Relaxed structures from a DFT study of Rh on Ga's site in GaN (P63mc)

They can include metastable forms and reference structures, such as a clean host or a free molecule. Learned potentials proposed many of the starting structures, and made any amorphous part.

A periodic cell (Ga77N78Rh, net moment 2 μB), relaxed in HSE06:
156
Lattice="11.1438 -2.7574 5.1846 -1.592 -8.2721 10.3692 6.3679 -5.5148 -10.3692" pbc="T T T"
N 7.961 -6.445 -8.415
Ga 6.366 -7.356 -7.777
N 6.365 -7.353 -5.824
N 9.542 -7.354 -5.824
N 12.705 -7.355 -5.824
N 4.777 -4.596 -5.838
Ga 6.372 -9.189 -5.185
Ga 4.775 -6.434 -5.189
Ga 7.955 -6.432 -5.191
Ga 11.128 -6.434 -5.184
N 6.376 -9.185 -3.234
N 9.553 -9.19 -3.231
N 12.735 -9.192 -3.232
N 15.915 -9.203 -3.229
N 4.776 -6.434 -3.235
N 7.961 -6.429 -3.237
N 11.139 -6.432 -3.23
N 3.186 -3.682 -3.237
N 6.367 -3.678 -3.239
Ga 4.778 -10.081 -2.591
Ga 7.963 -10.11 -2.591
Ga 11.144 -10.111 -2.593
Ga 14.322 -10.116 -2.591
Ga 9.549 -7.351 -2.593
Ga 12.727 -7.354 -2.592
Ga 15.9 -7.363 -2.611
Ga 6.372 -7.347 -2.593
Ga 4.778 -4.597 -2.595
Ga 7.96 -4.593 -2.595
N 6.492 -12.938 -0.649
N 7.968 -10.108 -0.638
N 11.148 -10.109 -0.639
N 14.327 -10.11 -0.638
N 4.778 -9.969 -0.648
N 12.736 -7.353 -0.639
N 3.171 -7.326 -0.639
N 6.384 -7.328 -0.641
N 9.555 -7.35 -0.639
N 4.784 -4.599 -0.641
N 7.966 -4.587 -0.642
N 11.145 -4.595 -0.64
N 3.202 -1.863 -0.642
Rh 4.774 -11.95 -0.054
Ga 7.997 -11.946 0.003
Ga 11.16 -11.948 0.001
Ga 14.33 -11.947 0
Ga 6.391 -9.164 0.003
Ga 9.558 -9.188 -0.001
Ga 12.736 -9.19 0
Ga 4.779 -6.435 -0.003
Ga 7.969 -6.422 0
Ga 11.146 -6.432 0
Ga 14.329 -6.435 -0.006
Ga 3.191 -3.689 -0.001
Ga 6.371 -3.677 -0.001
Ga 1.607 -0.951 0.002
N 4.773 -11.95 1.936
N 9.549 -14.706 1.951
N 7.97 -11.946 1.955
N 11.147 -11.947 1.955
N 14.323 -11.943 1.952
N 3.175 -9.184 1.955
N 6.375 -9.186 1.955
N 9.553 -9.19 1.954
N 12.733 -9.189 1.953
N 1.586 -6.433 1.958
N 4.776 -6.436 1.953
N 7.962 -6.435 1.953
N 11.143 -6.434 1.954
N 3.185 -3.682 1.954
N 6.368 -3.678 1.954
N 9.551 -3.684 1.951
Ga 6.384 -12.878 2.572
Ga 9.558 -12.869 2.593
Ga 12.736 -12.866 2.595
Ga 4.775 -10.092 2.573
Ga 7.963 -10.109 2.593
Ga 11.144 -10.109 2.593
Ga 14.325 -10.104 2.593
Ga 9.552 -7.353 2.593
Ga 12.736 -7.352 2.591
Ga 3.181 -7.347 2.593
Ga 6.37 -7.35 2.593
Ga 1.591 -4.595 2.593
Ga 4.777 -4.598 2.592
Ga 7.958 -4.6 2.595
Ga 11.144 -4.597 2.594
Ga 3.186 -1.844 2.592
Ga 6.362 -1.839 2.593
N 14.203 -15.695 4.539
N 6.364 -12.866 4.53
N 9.548 -12.867 4.548
N 12.729 -12.864 4.549
N 1.592 -10.111 4.545
N 4.774 -10.116 4.531
N 7.959 -10.11 4.547
N 11.14 -10.108 4.548
N 3.184 -7.354 4.546
N 6.362 -7.361 4.547
N 9.55 -7.357 4.548
N 12.732 -7.347 4.546
N 1.593 -4.595 4.546
N 4.772 -4.599 4.546
N 7.942 -4.621 4.547
N 11.142 -4.6 4.547
Ga 12.698 -14.702 5.189
Ga 4.774 -11.95 5.177
Ga 7.956 -11.947 5.18
Ga 11.138 -11.945 5.186
Ga 14.308 -11.92 5.189
Ga 3.184 -9.193 5.18
Ga 6.364 -9.198 5.181
Ga 9.549 -9.192 5.187
Ga 12.726 -9.181 5.187
Ga 1.595 -6.433 5.184
Ga 4.775 -6.435 5.184
Ga 7.953 -6.449 5.187
Ga 11.14 -6.436 5.186
Ga 3.183 -3.677 5.184
Ga 6.363 -3.679 5.182
Ga 9.535 -3.708 5.19
N 12.723 -14.703 7.141
N 7.958 -11.946 7.136
N 11.14 -11.946 7.141
N 3.186 -9.193 7.134
N 6.367 -9.195 7.137
N 9.55 -9.192 7.143
N 1.602 -6.431 7.135
N 4.78 -6.434 7.137
N 7.96 -6.44 7.142
N 11.141 -6.437 7.141
Ga 9.549 -12.867 7.775
Ga 12.732 -12.866 7.777
Ga 1.597 -10.117 7.775
Ga 4.776 -10.113 7.775
Ga 7.96 -10.11 7.781
Ga 11.14 -10.109 7.784
Ga 0.026 -7.367 7.778
Ga 3.192 -7.354 7.777
Ga 6.368 -7.356 7.776
Ga 9.552 -7.356 7.784
N 4.781 -10.113 9.728
N 7.966 -10.106 9.74
N 11.142 -10.109 9.743
N 3.216 -7.356 9.729
N 6.378 -7.354 9.729
N 9.556 -7.356 9.742
Ga 11.144 -11.952 10.368
Ga 7.963 -11.947 10.368
Ga 3.188 -9.194 10.365
Ga 6.368 -9.19 10.368
Ga 9.553 -9.19 10.392
N 11.146 -11.958 12.32
N 6.36 -9.188 12.32
N 9.553 -9.191 12.373
Ga 7.936 -10.123 12.964

A periodic cell (Ga77N78Rh, charge +1, net moment 1 μB), relaxed in HSE06:
156
Lattice="11.1438 -2.7574 5.1846 -1.592 -8.2721 10.3692 6.3679 -5.5148 -10.3692" pbc="T T T"
N 7.967 -6.439 -8.416
Ga 6.383 -7.368 -7.775
N 6.375 -7.356 -5.821
N 9.559 -7.35 -5.82
N 12.737 -7.358 -5.819
N 4.789 -4.609 -5.817
Ga 6.37 -9.191 -5.181
Ga 9.555 -9.189 -5.183
Ga 4.782 -6.449 -5.177
Ga 7.965 -6.435 -5.183
Ga 11.148 -6.432 -5.185
N 6.369 -9.192 -3.227
N 9.555 -9.188 -3.229
N 12.735 -9.201 -3.232
N 15.934 -9.222 -3.234
N 14.379 -6.532 -3.228
N 4.776 -6.437 -3.226
N 7.964 -6.432 -3.229
N 11.159 -6.424 -3.227
N 3.185 -3.672 -3.25
N 6.367 -3.677 -3.229
Ga 4.779 -10.111 -2.593
Ga 7.962 -10.107 -2.59
Ga 11.139 -10.118 -2.589
Ga 14.33 -10.116 -2.589
Ga 6.371 -7.353 -2.59
Ga 9.553 -7.352 -2.592
Ga 12.719 -7.384 -2.579
Ga 15.977 -7.408 -2.574
Ga 4.776 -4.596 -2.595
Ga 7.955 -4.596 -2.589
N 6.373 -12.871 -0.642
N 4.776 -10.114 -0.632
N 7.96 -10.11 -0.636
N 11.142 -10.113 -0.636
N 14.329 -10.111 -0.634
N 3.181 -7.353 -0.633
N 6.368 -7.354 -0.636
N 9.554 -7.351 -0.639
N 12.733 -7.359 -0.637
N 4.774 -4.596 -0.642
N 7.958 -4.596 -0.638
N 11.138 -4.594 -0.638
N 3.187 -1.838 -0.645
Ga 4.784 -11.958 -0.004
Ga 11.143 -11.951 0.002
Ga 7.963 -11.95 -0.003
Ga 14.324 -11.949 0.006
Ga 6.37 -9.191 -0.002
Ga 9.551 -9.19 -0.002
Ga 12.734 -9.201 0.003
Ga 14.334 -6.469 -0.012
Ga 4.778 -6.432 -0.004
Ga 7.959 -6.434 0
Ga 11.141 -6.435 0.004
Ga 3.186 -3.674 -0.002
Ga 6.365 -3.677 -0.003
Ga 9.542 -3.673 0.003
Ga 1.596 -0.922 -0.002
N 9.555 -14.705 1.956
N 4.787 -11.962 1.953
N 14.324 -11.951 1.967
N 7.964 -11.948 1.953
N 11.145 -11.947 1.962
N 3.172 -9.195 1.959
N 6.354 -9.194 1.954
N 9.546 -9.188 1.952
N 12.736 -9.19 1.955
N 1.589 -6.42 1.952
N 4.768 -6.444 1.952
N 7.955 -6.436 1.953
N 11.143 -6.434 1.952
N 3.189 -3.674 1.952
N 6.367 -3.68 1.952
N 9.552 -3.68 1.953
Ga 6.385 -12.877 2.592
Ga 9.553 -12.868 2.59
Ga 12.732 -12.871 2.593
Ga 4.796 -10.142 2.605
Ga 7.96 -10.11 2.591
Ga 11.14 -10.102 2.585
Ga 14.327 -10.108 2.591
Ga 6.366 -7.354 2.594
Ga 9.549 -7.35 2.591
Ga 3.169 -7.32 2.605
Ga 12.735 -7.35 2.587
Ga 1.597 -4.581 2.594
Ga 4.776 -4.596 2.591
Ga 7.959 -4.598 2.591
Ga 11.146 -4.597 2.587
Ga 3.191 -1.838 2.594
Ga 6.366 -1.843 2.589
N 14.339 -15.635 4.543
N 6.372 -12.869 4.546
N 1.58 -10.117 4.489
N 4.776 -10.117 4.546
N 7.958 -10.108 4.545
N 11.141 -10.095 4.542
N 6.365 -7.354 4.546
N 3.179 -7.35 4.546
N 9.551 -7.347 4.544
N 12.74 -7.349 4.54
N 1.596 -4.592 4.547
N 4.776 -4.598 4.545
N 7.961 -4.596 4.545
N 11.152 -4.597 4.539
N 9.552 -12.864 4.552
N 12.727 -12.875 4.578
Ga 14.331 -11.948 5.146
Ga 12.747 -14.737 5.159
Ga 4.783 -11.955 5.193
Ga 7.956 -11.944 5.183
Ga 11.127 -11.924 5.157
Ga 3.201 -9.181 5.171
Ga 6.37 -9.188 5.187
Ga 9.544 -9.179 5.182
Ga 12.734 -9.181 5.181
Ga 1.592 -6.423 5.195
Ga 4.779 -6.432 5.187
Ga 7.958 -6.433 5.184
Ga 11.146 -6.434 5.18
Ga 6.368 -3.685 5.182
Ga 9.559 -3.689 5.181
N 7.955 -11.941 7.138
N 11.099 -11.856 7.144
N 3.176 -9.196 7.118
N 6.36 -9.19 7.138
N 9.532 -9.167 7.137
N 1.594 -6.431 7.142
N 4.772 -6.438 7.138
N 7.95 -6.431 7.138
N 11.146 -6.44 7.135
Rh 12.697 -12.892 7.699
Ga 9.52 -12.866 7.791
Ga 1.591 -10.111 7.775
Ga 4.772 -10.111 7.775
Ga 7.952 -10.101 7.781
Ga 11.127 -10.032 7.796
Ga 0.003 -7.352 7.774
Ga 3.182 -7.355 7.775
Ga 6.364 -7.353 7.78
Ga 9.543 -7.334 7.779
N 4.773 -10.11 9.729
N 7.958 -10.107 9.734
N 11.14 -10.091 9.737
N 3.186 -7.356 9.729
N 6.367 -7.353 9.735
N 9.55 -7.345 9.735
Ga 11.118 -11.925 10.357
Ga 3.184 -9.192 10.37
Ga 6.363 -9.19 10.371
Ga 9.542 -9.179 10.376
N 11.15 -11.95 12.304
N 6.368 -9.193 12.331
N 9.553 -9.191 12.327
Ga 7.964 -10.115 12.956

A periodic cell (Ga77N78Rh, charge +2), relaxed in HSE06:
156
Lattice="11.1438 -2.7574 5.1846 -1.592 -8.2721 10.3692 6.3679 -5.5148 -10.3692" pbc="T T T"
N 7.958 -6.437 -8.417
Ga 6.371 -7.357 -7.777
N 6.369 -7.353 -5.826
N 9.551 -7.353 -5.824
N 12.733 -7.353 -5.819
N 4.782 -4.598 -5.821
Ga 6.369 -9.191 -5.184
Ga 4.78 -6.448 -5.179
Ga 7.96 -6.437 -5.185
Ga 11.136 -6.439 -5.191
N 6.37 -9.191 -3.23
N 9.553 -9.194 -3.232
N 12.741 -9.184 -3.233
N 15.912 -9.185 -3.234
N 4.775 -6.431 -3.229
N 7.959 -6.432 -3.232
N 11.139 -6.436 -3.232
N 3.185 -3.668 -3.247
N 6.371 -3.675 -3.228
Ga 4.783 -10.111 -2.601
Ga 7.96 -10.109 -2.591
Ga 11.138 -10.115 -2.59
Ga 14.327 -10.116 -2.587
Ga 6.367 -7.353 -2.593
Ga 9.534 -7.363 -2.59
Ga 12.678 -7.383 -2.567
Ga 15.975 -7.383 -2.568
Ga 4.78 -4.595 -2.592
Ga 7.956 -4.6 -2.589
N 6.369 -12.871 -0.641
N 4.778 -10.113 -0.634
N 7.959 -10.111 -0.637
N 11.143 -10.11 -0.638
N 14.328 -10.109 -0.636
N 3.183 -7.351 -0.634
N 6.367 -7.353 -0.639
N 9.551 -7.353 -0.639
N 12.73 -7.355 -0.636
N 4.773 -4.595 -0.642
N 7.959 -4.596 -0.639
N 11.139 -4.599 -0.636
N 3.184 -1.838 -0.643
Ga 4.784 -11.954 -0.007
Ga 11.141 -11.95 -0.003
Ga 7.961 -11.95 -0.005
Ga 14.328 -11.95 -0.001
Ga 6.374 -9.188 -0.007
Ga 9.55 -9.192 -0.001
Ga 12.732 -9.206 0.005
Ga 14.328 -6.485 0.005
Ga 4.782 -6.43 -0.008
Ga 7.958 -6.434 0.001
Ga 11.132 -6.44 0.015
Ga 3.185 -3.675 -0.001
Ga 6.366 -3.676 -0.003
Ga 9.537 -3.673 0.007
Ga 1.593 -0.922 -0.001
N 9.549 -14.708 1.955
N 4.78 -11.952 1.953
N 7.959 -11.948 1.952
N 11.141 -11.946 1.957
N 14.331 -11.948 1.959
N 3.164 -9.205 1.961
N 6.357 -9.189 1.951
N 9.548 -9.189 1.954
N 12.735 -9.188 1.957
N 1.591 -6.43 1.952
N 4.772 -6.444 1.95
N 7.956 -6.436 1.954
N 11.142 -6.434 1.957
N 3.184 -3.678 1.952
N 6.367 -3.681 1.952
N 9.553 -3.679 1.957
Ga 6.384 -12.88 2.592
Ga 9.549 -12.871 2.581
Ga 12.735 -12.868 2.562
Ga 4.83 -10.145 2.617
Ga 7.965 -10.112 2.59
Ga 11.141 -10.104 2.583
Ga 14.328 -10.105 2.584
Ga 6.372 -7.35 2.597
Ga 9.547 -7.352 2.594
Ga 12.733 -7.35 2.592
Ga 3.181 -7.29 2.617
Ga 1.591 -4.576 2.593
Ga 4.776 -4.59 2.591
Ga 7.959 -4.598 2.592
Ga 11.142 -4.598 2.593
Ga 3.183 -1.84 2.591
Ga 6.362 -1.843 2.582
N 6.369 -12.868 4.546
N 9.551 -12.869 4.55
N 12.736 -12.867 4.545
N 1.592 -10.11 4.481
N 4.782 -10.114 4.548
N 7.96 -10.111 4.544
N 6.368 -7.353 4.547
N 9.552 -7.353 4.548
N 12.738 -7.351 4.543
N 3.184 -7.346 4.548
N 1.592 -4.596 4.545
N 4.776 -4.595 4.545
N 7.96 -4.595 4.546
N 11.146 -4.594 4.544
N 14.33 -15.625 4.551
N 11.145 -10.108 4.55
Ga 12.735 -14.713 5.113
Ga 11.137 -11.944 5.113
Ga 14.336 -11.945 5.113
Ga 4.786 -11.954 5.198
Ga 7.956 -11.946 5.179
Ga 3.229 -9.165 5.19
Ga 6.381 -9.185 5.192
Ga 9.547 -9.186 5.178
Ga 12.736 -9.182 5.177
Ga 1.592 -6.422 5.199
Ga 4.788 -6.425 5.191
Ga 7.961 -6.433 5.184
Ga 11.144 -6.433 5.18
Ga 3.184 -3.676 5.184
Ga 6.369 -3.682 5.178
Ga 9.552 -3.684 5.177
N 12.734 -14.678 7.147
N 11.165 -11.962 7.146
N 7.97 -11.946 7.136
N 3.179 -9.194 7.123
N 6.369 -9.192 7.141
N 9.552 -9.2 7.136
N 1.593 -6.434 7.142
N 4.778 -6.434 7.14
N 7.958 -6.434 7.139
N 11.14 -6.433 7.135
Rh 12.736 -12.865 7.729
Ga 9.498 -12.903 7.803
Ga 1.593 -10.109 7.781
Ga 4.779 -10.111 7.78
Ga 7.955 -10.108 7.785
Ga 11.145 -10.046 7.802
Ga 0.004 -7.352 7.777
Ga 6.369 -7.353 7.782
Ga 3.184 -7.35 7.779
Ga 9.549 -7.346 7.778
N 4.773 -10.11 9.729
N 7.96 -10.111 9.735
N 11.145 -10.104 9.733
N 3.184 -7.356 9.729
N 6.368 -7.353 9.736
N 9.553 -7.352 9.73
Ga 11.099 -11.923 10.375
Ga 3.183 -9.192 10.369
Ga 6.364 -9.192 10.367
Ga 9.541 -9.182 10.375
N 11.151 -11.953 12.307
N 6.367 -9.196 12.328
N 9.554 -9.194 12.326
Ga 7.963 -10.114 12.954

A periodic cell (Ga77N78Rh, charge -1, net moment 3 μB), relaxed in HSE06:
156
Lattice="11.1438 -2.7574 5.1846 -1.592 -8.2721 10.3692 6.3679 -5.5148 -10.3692" pbc="T T T"
N 7.962 -6.437 -8.412
Ga 6.366 -7.343 -7.78
N 9.542 -7.357 -5.822
N 12.702 -7.353 -5.823
N 6.364 -7.349 -5.824
N 4.758 -4.606 -5.793
Ga 6.372 -9.187 -5.191
Ga 4.772 -6.439 -5.175
Ga 7.957 -6.437 -5.177
Ga 11.13 -6.434 -5.185
N 6.38 -9.186 -3.247
N 9.554 -9.191 -3.23
N 12.734 -9.191 -3.232
N 15.914 -9.194 -3.229
N 4.775 -6.441 -3.221
N 7.96 -6.436 -3.224
N 11.139 -6.434 -3.229
N 3.181 -3.678 -3.223
N 6.366 -3.678 -3.234
Ga 4.778 -10.095 -2.596
Ga 7.958 -10.112 -2.593
Ga 11.145 -10.11 -2.593
Ga 14.328 -10.11 -2.595
Ga 6.37 -7.358 -2.583
Ga 9.551 -7.354 -2.588
Ga 12.735 -7.352 -2.593
Ga 15.916 -7.354 -2.574
Ga 4.777 -4.598 -2.594
Ga 7.958 -4.594 -2.597
N 6.514 -12.95 -0.697
N 4.778 -9.944 -0.697
N 7.966 -10.109 -0.638
N 11.148 -10.108 -0.638
N 14.326 -10.11 -0.64
N 9.556 -7.351 -0.635
N 12.733 -7.352 -0.637
N 3.166 -7.326 -0.635
N 6.387 -7.329 -0.633
N 4.783 -4.601 -0.638
N 7.965 -4.588 -0.643
N 11.147 -4.597 -0.644
N 3.2 -1.865 -0.634
Ga 7.973 -11.957 -0.002
Rh 4.776 -11.949 0.013
Ga 11.158 -11.947 0.003
Ga 14.33 -11.948 -0.005
Ga 3.186 -9.179 -0.003
Ga 6.369 -9.18 -0.001
Ga 9.551 -9.192 0
Ga 12.737 -9.189 0.001
Ga 4.779 -6.439 -0.004
Ga 7.967 -6.422 0.002
Ga 11.145 -6.433 0.002
Ga 14.324 -6.434 0.009
Ga 3.191 -3.688 -0.001
Ga 6.371 -3.676 -0.002
Ga 1.604 -0.924 -0.003
N 14.319 -11.943 1.938
N 9.553 -3.687 1.937
N 9.55 -14.706 1.952
N 7.964 -11.951 1.959
N 11.146 -11.946 1.957
N 3.183 -9.186 1.957
N 6.369 -9.188 1.959
N 9.55 -9.192 1.956
N 12.734 -9.189 1.955
N 1.589 -6.431 1.956
N 4.777 -6.434 1.954
N 7.961 -6.433 1.956
N 11.143 -6.435 1.955
N 3.187 -3.68 1.955
N 6.37 -3.676 1.954
N 4.774 -11.95 2.146
Ga 6.369 -12.869 2.61
Ga 9.553 -12.867 2.592
Ga 12.74 -12.87 2.592
Ga 4.775 -10.109 2.61
Ga 7.954 -10.114 2.591
Ga 11.143 -10.11 2.593
Ga 14.324 -10.114 2.6
Ga 3.184 -7.353 2.589
Ga 6.369 -7.355 2.592
Ga 9.551 -7.353 2.592
Ga 12.734 -7.352 2.596
Ga 1.592 -4.592 2.588
Ga 4.779 -4.597 2.592
Ga 7.964 -4.594 2.596
Ga 11.143 -4.591 2.591
Ga 3.182 -1.839 2.59
Ga 6.368 -1.835 2.594
N 14.183 -15.706 4.486
N 9.552 -12.866 4.549
N 12.733 -12.866 4.546
N 1.595 -10.112 4.545
N 7.958 -10.111 4.55
N 11.14 -10.109 4.548
N 3.183 -7.351 4.543
N 6.364 -7.359 4.548
N 9.551 -7.356 4.547
N 12.73 -7.347 4.55
N 1.594 -4.593 4.539
N 4.773 -4.599 4.546
N 7.944 -4.622 4.547
N 11.142 -4.596 4.545
N 6.382 -12.876 4.576
N 4.773 -10.094 4.577
Ga 12.723 -14.714 5.181
Ga 4.773 -11.95 5.167
Ga 11.147 -11.951 5.183
Ga 7.963 -11.949 5.192
Ga 3.18 -9.187 5.193
Ga 6.366 -9.192 5.192
Ga 9.549 -9.193 5.183
Ga 12.727 -9.182 5.186
Ga 1.594 -6.43 5.178
Ga 4.775 -6.436 5.183
Ga 7.954 -6.443 5.184
Ga 11.14 -6.426 5.183
Ga 3.184 -3.678 5.184
Ga 6.368 -3.676 5.179
Ga 9.538 -3.68 5.18
N 12.729 -14.708 7.141
N 7.964 -11.945 7.145
N 11.146 -11.949 7.138
N 3.178 -9.188 7.147
N 6.37 -9.191 7.146
N 9.552 -9.19 7.138
N 1.603 -6.427 7.121
N 4.778 -6.434 7.136
N 7.96 -6.437 7.139
N 11.143 -6.431 7.138
Ga 9.554 -12.868 7.775
Ga 12.743 -12.872 7.773
Ga 1.587 -10.11 7.785
Ga 4.772 -10.113 7.773
Ga 7.962 -10.108 7.78
Ga 11.144 -10.111 7.776
Ga 0.014 -7.36 7.772
Ga 6.368 -7.352 7.776
Ga 9.553 -7.352 7.776
Ga 3.183 -7.349 7.783
N 4.778 -10.113 9.727
N 7.964 -10.107 9.731
N 11.145 -10.11 9.728
N 3.218 -7.351 9.733
N 6.377 -7.351 9.725
N 9.556 -7.352 9.728
Ga 11.146 -11.952 10.363
Ga 7.964 -11.948 10.362
Ga 3.185 -9.191 10.365
Ga 6.366 -9.189 10.362
Ga 9.555 -9.189 10.376
N 11.143 -11.96 12.307
N 6.357 -9.185 12.306
N 9.553 -9.191 12.326
Ga 7.947 -10.116 12.956

A periodic cell (Ga77N78Rh, charge +2), relaxed in HSE06:
156
Lattice="11.1438 -2.7574 5.1846 -1.592 -8.2721 10.3692 6.3679 -5.5148 -10.3692" pbc="T T T"
N 7.959 -6.438 -8.417
Ga 6.372 -7.357 -7.778
N 6.369 -7.353 -5.826
N 9.552 -7.354 -5.824
N 12.734 -7.353 -5.819
N 4.783 -4.598 -5.821
Ga 6.37 -9.191 -5.184
Ga 4.78 -6.449 -5.179
Ga 7.96 -6.437 -5.186
Ga 11.136 -6.439 -5.191
N 6.37 -9.191 -3.231
N 9.554 -9.194 -3.232
N 12.742 -9.185 -3.233
N 15.913 -9.185 -3.234
N 4.776 -6.431 -3.229
N 7.959 -6.433 -3.232
N 11.14 -6.437 -3.232
N 3.186 -3.669 -3.247
N 6.372 -3.675 -3.228
Ga 4.783 -10.112 -2.601
Ga 7.961 -10.11 -2.591
Ga 11.139 -10.115 -2.59
Ga 14.328 -10.116 -2.587
Ga 6.368 -7.353 -2.593
Ga 9.535 -7.364 -2.591
Ga 12.679 -7.383 -2.567
Ga 15.976 -7.384 -2.568
Ga 4.78 -4.595 -2.592
Ga 7.957 -4.6 -2.589
N 6.369 -12.871 -0.641
N 4.779 -10.113 -0.634
N 7.96 -10.111 -0.637
N 11.143 -10.111 -0.638
N 14.329 -10.109 -0.636
N 3.184 -7.351 -0.634
N 6.368 -7.353 -0.639
N 9.552 -7.353 -0.639
N 12.731 -7.356 -0.636
N 4.774 -4.595 -0.642
N 7.96 -4.596 -0.639
N 11.139 -4.6 -0.636
N 3.185 -1.839 -0.643
Ga 4.785 -11.954 -0.007
Ga 7.962 -11.95 -0.005
Ga 11.142 -11.951 -0.003
Ga 14.329 -11.95 -0.001
Ga 6.375 -9.188 -0.007
Ga 9.55 -9.192 -0.001
Ga 12.733 -9.206 0.005
Ga 14.329 -6.485 0.005
Ga 4.783 -6.43 -0.008
Ga 7.959 -6.435 0
Ga 11.133 -6.441 0.015
Ga 3.186 -3.675 -0.001
Ga 6.366 -3.677 -0.004
Ga 9.538 -3.673 0.007
Ga 1.594 -0.922 -0.001
N 9.55 -14.708 1.955
N 4.78 -11.953 1.952
N 7.96 -11.949 1.952
N 11.142 -11.947 1.957
N 14.331 -11.948 1.959
N 3.165 -9.205 1.961
N 6.358 -9.19 1.951
N 9.549 -9.189 1.954
N 12.736 -9.189 1.956
N 1.591 -6.431 1.952
N 4.773 -6.445 1.95
N 7.957 -6.436 1.954
N 11.143 -6.435 1.957
N 3.185 -3.679 1.952
N 6.367 -3.681 1.952
N 9.554 -3.679 1.957
Ga 6.384 -12.88 2.592
Ga 9.549 -12.871 2.581
Ga 12.736 -12.868 2.562
Ga 4.831 -10.145 2.617
Ga 7.966 -10.112 2.59
Ga 11.141 -10.105 2.583
Ga 14.329 -10.106 2.584
Ga 6.373 -7.351 2.597
Ga 9.548 -7.352 2.594
Ga 12.733 -7.351 2.592
Ga 3.182 -7.29 2.616
Ga 1.592 -4.577 2.593
Ga 4.777 -4.591 2.591
Ga 7.959 -4.599 2.591
Ga 11.143 -4.599 2.593
Ga 3.184 -1.841 2.591
Ga 6.363 -1.844 2.581
N 6.37 -12.868 4.546
N 9.551 -12.87 4.55
N 12.737 -12.867 4.544
N 1.593 -10.111 4.481
N 4.782 -10.114 4.548
N 7.961 -10.111 4.544
N 6.368 -7.354 4.547
N 9.553 -7.353 4.548
N 12.739 -7.351 4.543
N 3.184 -7.347 4.548
N 1.593 -4.596 4.544
N 4.777 -4.595 4.544
N 7.961 -4.596 4.546
N 11.147 -4.594 4.544
N 14.33 -15.625 4.551
N 11.145 -10.108 4.55
Ga 12.736 -14.714 5.113
Ga 11.138 -11.945 5.113
Ga 14.336 -11.946 5.113
Ga 4.787 -11.955 5.198
Ga 7.957 -11.946 5.179
Ga 3.229 -9.166 5.19
Ga 6.382 -9.185 5.191
Ga 9.548 -9.187 5.178
Ga 12.737 -9.182 5.177
Ga 1.593 -6.422 5.199
Ga 4.788 -6.425 5.191
Ga 7.962 -6.434 5.184
Ga 11.144 -6.433 5.18
Ga 3.184 -3.677 5.184
Ga 6.37 -3.683 5.178
Ga 9.553 -3.684 5.177
N 12.735 -14.678 7.147
N 11.165 -11.963 7.146
N 7.97 -11.947 7.136
N 3.18 -9.195 7.122
N 6.37 -9.193 7.141
N 9.553 -9.201 7.136
N 1.594 -6.435 7.142
N 4.779 -6.435 7.14
N 7.959 -6.434 7.139
N 11.14 -6.434 7.135
Rh 12.736 -12.866 7.729
Ga 9.498 -12.903 7.803
Ga 1.594 -10.11 7.781
Ga 4.779 -10.111 7.78
Ga 7.956 -10.109 7.785
Ga 11.145 -10.046 7.802
Ga 0.005 -7.352 7.777
Ga 3.185 -7.35 7.779
Ga 6.369 -7.353 7.782
Ga 9.549 -7.346 7.778
N 4.774 -10.11 9.729
N 7.961 -10.112 9.735
N 11.145 -10.104 9.733
N 3.184 -7.356 9.729
N 6.369 -7.353 9.736
N 9.554 -7.353 9.73
Ga 11.1 -11.924 10.375
Ga 3.183 -9.192 10.368
Ga 6.364 -9.192 10.367
Ga 9.541 -9.182 10.375
N 11.151 -11.954 12.307
N 6.368 -9.196 12.327
N 9.554 -9.194 12.326
Ga 7.964 -10.114 12.954
